Relaxed surfaces of Na2SiAs2 (Ibam)

Miller indices refer to the conventional cell with roughly a = 6.6 Å, b = 11.3 Å, c = 6.2 Å. A slab's termination, or an adsorbate's site, needn't be the most stable one. Unless it was free, the lattice is the bulk crystal's, which may come from another functional.

A (010) slab (12 As, 12 Na and 6 Si atoms), relaxed in r2SCAN+rVV10:
30
Lattice="6.2833 0 0 0 6.5249 0 0 0 29.778" pbc="T T F"
Na 3.142 1.024 7.534
Na 0 5.501 7.534
As 0 2.103 7.714
As 3.142 4.422 7.714
Si 1.571 3.262 9.071
Si 4.712 3.262 9.071
As 3.142 2.021 10.362
As 0 4.504 10.362
Na 0 1.017 10.679
Na 3.142 5.508 10.679
Na 3.142 2.273 13.279
Na 0 4.252 13.279
As 0 1.238 13.612
As 3.142 5.287 13.612
Si 1.571 0 14.889
Si 4.712 0 14.889
As 3.142 1.238 16.166
As 0 5.287 16.166
Na 0 2.273 16.499
Na 3.142 4.252 16.499
Na 3.142 1.017 19.099
Na 0 5.508 19.099
As 0 2.021 19.416
As 3.142 4.504 19.416
Si 1.571 3.262 20.707
Si 4.712 3.262 20.707
As 3.142 2.103 22.064
As 0 4.422 22.064
Na 0 1.024 22.244
Na 3.142 5.501 22.244

A (130) slab (16 As, 16 Na and 8 Si atoms), relaxed in r2SCAN+rVV10:
40
Lattice="6.2833 0 0 3.1416 11.4056 0 0 0 30.0004" pbc="T T F"
Na 6.283 5.373 7.598
As 3.142 5.709 8.359
As 6.283 7.649 9.553
Na 3.142 8.531 9.847
Si 4.708 5.939 10.115
Si 7.859 5.939 10.115
Na 3.142 3.287 10.355
As 6.283 4.183 10.383
Na 6.283 10.241 10.915
As 3.142 11.003 11.548
As 3.142 6.174 11.902
Na 6.283 6.819 12.646
As 3.142 1.548 12.742
Na 6.283 2.622 12.914
Si 4.694 11.274 13.316
Si 7.873 11.274 13.316
Na 3.142 8.571 13.632
As 6.283 9.591 13.859
Na 3.142 4.29 14.151
As 6.283 4.943 14.933
As 6.283 0.241 15.067
Na 3.142 0.894 15.849
As 3.142 6.999 16.142
Na 6.283 8.019 16.368
Si 1.552 5.316 16.684
Si 4.731 5.316 16.684
Na 6.283 2.563 17.086
As 3.142 3.636 17.258
Na 3.142 9.771 17.355
As 6.283 10.416 18.099
As 6.283 5.587 18.453
Na 3.142 6.349 19.085
As 6.283 1.002 19.617
Na 3.142 1.898 19.646
Si 4.717 10.651 19.886
Si 7.85 10.651 19.886
Na 6.283 8.059 20.154
As 3.142 8.941 20.447
As 6.283 10.881 21.641
Na 3.142 11.217 22.402

A (110) slab (12 As, 12 Na and 6 Si atoms), relaxed in r2SCAN+rVV10:
30
Lattice="6.2833 0 0 3.1416 6.7037 0 0 0 31.7888" pbc="T T F"
Na 6.283 0.523 7.809
As 3.142 0.534 8.591
Na 6.283 4.328 9.274
As 3.142 5.082 9.815
Si 1.593 0.071 10.315
Si 4.691 0.071 10.315
As 6.283 1.822 10.652
Na 3.142 2.606 11.392
As 6.283 6.278 12.048
Na 3.142 6.413 12.991
Na 6.283 3.55 13.149
As 3.142 3.746 14.214
Na 3.142 0.672 14.815
As 6.283 1.47 15.404
Si 1.57 3.175 15.894
Si 4.713 3.175 15.894
As 6.283 4.881 16.385
Na 3.142 5.679 16.974
As 3.142 2.605 17.575
Na 6.283 2.801 18.64
Na 6.283 6.642 18.798
As 6.283 0.072 19.741
Na 3.142 3.745 20.397
As 6.283 4.529 21.137
Si 4.691 6.28 21.474
Si 7.876 6.28 21.474
As 3.142 1.268 21.974
Na 6.283 2.023 22.515
As 3.142 5.817 23.198
Na 6.283 5.828 23.98

A (010) slab (16 As, 16 Na and 8 Si atoms), relaxed in r2SCAN+rVV10 with the first 12 atoms held:
40
Lattice="6.2833 0 0 0 6.5249 0 0 0 35.6343" pbc="T T F"
Si 1.571 0 14.889
Si 4.712 0 14.889
As 3.142 1.239 16.192
As 0 5.286 16.192
Na 0 2.283 16.512
Na 3.142 4.242 16.512
Na 3.142 0.979 19.123
Na 0 5.546 19.123
As 0 2.023 19.442
As 3.142 4.502 19.442
Si 1.571 3.262 20.745
Si 4.712 3.262 20.745
Na 3.142 1.025 7.541
Na 0 5.5 7.541
As 0 2.104 7.719
As 3.142 4.421 7.719
Si 1.571 3.262 9.077
Si 4.712 3.262 9.077
As 3.142 2.022 10.37
As 0 4.502 10.37
Na 0 1.014 10.682
Na 3.142 5.511 10.682
Na 3.142 2.275 13.291
Na 0 4.25 13.291
As 0 1.233 13.613
As 3.142 5.292 13.613
As 3.142 2.029 22.021
As 0 4.496 22.021
Na 0 0.988 22.343
Na 3.142 5.537 22.343
Na 3.142 2.248 24.952
Na 0 4.277 24.952
As 0 1.24 25.264
As 3.142 5.285 25.264
Si 1.571 0 26.557
Si 4.712 0 26.557
As 3.142 1.158 27.915
As 0 5.366 27.915
Na 0 2.237 28.093
Na 3.142 4.288 28.093
